Relaxed structures from a DFT study of these cases:
- solid C14H36GeN8 (SMILES CN(C)C(=[N][Ge]([N]=C(N(C)C)N(C)C)([N](C)C)[N](C)C)N(C)C); molecular crystal, 4 formula units per primitive cell
- gaseous C14H36GeN8 (SMILES CN(C)C(=[N][Ge]([N]=C(N(C)C)N(C)C)([N](C)C)[N](C)C)N(C)C); 4 formula units per primitive cell

They can include metastable forms, forms that only their symmetry keeps from distorting, and reference structures, such as a clean host or a free molecule. Many lattices were held, and may come from another functional.

The crystal (C14H36GeN8), relaxed in rev-vdW-DF2 with the lattice free:
{"group": "P2_1/c", "cell": {"a": 8.652, "b": 15.689, "c": 15.751, "beta": 112.28}, "sites": [["C", "4e", 0.0335, 0.1758, 0.1048], ["C", "4e", 0.1057, 0.2243, 0.851], ["C", "4e", 0.1168, 0.1041, 0.4893], ["C", "4e", 0.1388, 0.5784, 0.148], ["C", "4e", 0.1537, 0.6254, 0.9999], ["C", "4e", 0.1813, 0.5954, 0.5172], ["C", "4e", 0.1865, 0.5151, 0.7426], ["C", "4e", 0.2359, 0.1649, 0.7543], ["C", "4e", 0.2499, 0.6673, 0.3938], ["C", "4e", 0.3396, 0.5201, 0.3873], ["C", "4e", 0.3776, 0.707, 0.1213], ["C", "4e", 0.4174, 0.6133, 0.7853], ["C", "4e", 0.444, 0.6233, 0.0088], ["C", "4e", 0.4708, 0.1368, 0.102], ["Ge", "4e", 0.1259, 0.6674, 0.8206], ["H", "4e", 0.0105, 0.7278, 0.636], ["H", "4e", 0.0503, 0.5102, 0.7231], ["H", "4e", 0.0523, 0.2346, 0.0713], ["H", "4e", 0.0699, 0.1882, 0.1785], ["H", "4e", 0.0713, 0.5196, 0.1515], ["H", "4e", 0.1162, 0.1259, 0.0963], ["H", "4e", 0.1245, 0.531, 0.5035], ["H", "4e", 0.1358, 0.6243, 0.2005], ["H", "4e", 0.1369, 0.6276, 0.5661], ["H", "4e", 0.1418, 0.2093, 0.3409], ["H", "4e", 0.1522, 0.0424, 0.5249], ["H", "4e", 0.1703, 0.1551, 0.5399], ["H", "4e", 0.1703, 0.1078, 0.4363], ["H", "4e", 0.206, 0.1996, 0.9139], ["H", "4e", 0.2172, 0.0074, 0.1841], ["H", "4e", 0.2175, 0.1219, 0.6963], ["H", "4e", 0.2189, 0.503, 0.3905], ["H", "4e", 0.2478, 0.0303, 0.3003], ["H", "4e", 0.2698, 0.5616, 0.1626], ["H", "4e", 0.2753, 0.7262, 0.1421], ["H", "4e", 0.2788, 0.2278, 0.7384], ["H", "4e", 0.3174, 0.5885, 0.5494], ["H", "4e", 0.3299, 0.5102, 0.3159], ["H", "4e", 0.3394, 0.1404, 0.8156], ["H", "4e", 0.366, 0.0936, 0.0652], ["H", "4e", 0.3981, 0.5698, 0.9607], ["H", "4e", 0.4261, 0.7355, 0.5987], ["H", "4e", 0.4355, 0.0238, 0.9319], ["H", "4e", 0.4367, 0.2021, 0.0768], ["H", "4e", 0.4392, 0.1036, 0.435], ["H", "4e", 0.4457, 0.5955, 0.7246], ["H", "4e", 0.4534, 0.6802, 0.8024], ["H", "4e", 0.4734, 0.6773, 0.9722], ["H", "4e", 0.4799, 0.681, 0.182], ["H", "4e", 0.4921, 0.1355, 0.176], ["H", "4e", 0.4985, 0.5723, 0.843], ["N", "4e", 0.0637, 0.6141, 0.0553], ["N", "4e", 0.0794, 0.6141, 0.9117], ["N", "4e", 0.0851, 0.1697, 0.7733], ["N", "4e", 0.1373, 0.6454, 0.4335], ["N", "4e", 0.2407, 0.6025, 0.7647], ["N", "4e", 0.2429, 0.7314, 0.3406], ["N", "4e", 0.3216, 0.6449, 0.0474], ["N", "4e", 0.3837, 0.6088, 0.4154]]}

A free molecule (14 C, 1 Ge, 36 H and 8 N atoms), relaxed in rev-vdW-DF2:
59
pbc="F F F"
H -4.465 2.082 -0.678
H -4.249 0.963 0.695
H -4.21 2.729 0.97
H -0.936 3.116 -0.715
H -2.425 3.988 -0.227
H -2.379 3.044 -1.755
H -2.338 1.029 2.334
H -1.581 -0.546 2.717
H -3.351 -0.439 2.487
H -2.125 -1.785 -0.751
H -1.123 -2.14 0.683
H -2.906 -2.253 0.793
H 2.513 1.351 -0.351
H 2.393 2.826 0.659
H 0.993 2.285 -0.316
H -0.107 2.432 2.063
H 1.424 2.594 2.975
H 0.372 1.168 3.235
H 3.517 -1.023 3.364
H 2.263 -0.552 4.549
H 2.829 0.623 3.327
H 0.47 -2.596 2.034
H 1.211 -2.631 3.667
H 2.221 -2.868 2.201
H -0.726 -3.835 -1.099
H 0.862 -3.303 -0.444
H 0.775 -4.204 -1.988
H -0.094 -3.02 -3.994
H -0.478 -1.282 -3.849
H -1.599 -2.512 -3.177
H 2.025 2.383 -2.581
H 0.269 2.039 -2.761
H 1.387 1.788 -4.136
H 2.935 -0.155 -4.055
H 2.786 -1.298 -2.691
H 3.586 0.29 -2.453
N -0.988 0.613 -1.165
N 1.305 -0.967 0.267
C -1.818 0.707 -0.18
C 1.41 -0.251 1.337
N -2.481 1.923 0.057
N -2.192 -0.294 0.714
N 1.436 1.14 1.429
N 1.549 -0.881 2.585
N 0.215 -2.18 -2.084
N 1.45 0.319 -2.634
C -3.925 1.922 0.276
C -2.03 3.077 -0.704
C -2.379 -0.048 2.133
C -2.071 -1.688 0.341
C 1.847 1.939 0.294
C 0.75 1.868 2.482
C 2.591 -0.43 3.504
C 1.354 -2.321 2.62
C 0.279 -3.431 -1.366
C -0.525 -2.248 -3.325
C 1.275 1.695 -3.036
C 2.746 -0.233 -2.965
Ge 0.464 -0.519 -1.315

A free molecule (14 C, 1 Ge, 36 H and 8 N atoms), relaxed in rev-vdW-DF2:
59
pbc="F F F"
H 3.01 -3.347 2.115
H 3.122 -1.645 2.64
H 2.209 -2.823 3.626
H 0.937 -4.053 0.839
H -0.522 -3.077 1.134
H 0.271 -3.924 2.502
H 1.165 -0.186 3.246
H 1.173 1.468 2.565
H 2.702 0.724 3.121
H 2.812 0.3 -0.567
H 1.864 1.684 0.044
H 3.446 1.293 0.783
H -1.878 -1.634 0.335
H -2.764 -0.463 -0.679
H -3.508 -1.083 0.828
H -1.376 -0.772 2.761
H -2.935 0.075 2.991
H -1.402 1.001 2.993
H -2.446 3.637 2.605
H -3.294 2.237 1.888
H -3.127 3.748 0.954
H 0.466 3.27 0.342
H -0.419 4.431 1.385
H -0.957 4.123 -0.301
H 2.593 2.126 -2.288
H 0.856 2.563 -2.134
H 1.602 2.37 -3.75
H 2.142 0.07 -4.53
H 1.651 -1.306 -3.504
H 3.085 -0.321 -3.065
H -1.798 -1.251 -4.507
H -1.372 0.348 -3.835
H -2.844 -0.506 -3.266
H -2.436 -2.667 -1.854
H -0.719 -3.033 -1.463
H -1.34 -3.268 -3.125
N 0.767 -1.423 -0.297
N -0.729 1.292 -0.709
C 1.281 -1.197 0.866
C -1.33 1.367 0.432
N 1.246 -2.2 1.849
N 1.929 -0.04 1.298
N -2.02 0.353 1.097
N -1.359 2.588 1.124
N 1.171 0.584 -2.729
N -0.969 -1.276 -2.568
C 2.459 -2.515 2.598
C 0.441 -3.376 1.562
C 1.735 0.515 2.627
C 2.535 0.857 0.338
C -2.561 -0.767 0.356
C -1.932 0.159 2.534
C -2.622 3.073 1.674
C -0.523 3.659 0.606
C 1.575 1.97 -2.715
C 2.052 -0.281 -3.483
C -1.783 -0.641 -3.582
C -1.387 -2.616 -2.229
Ge 0.056 -0.193 -1.478
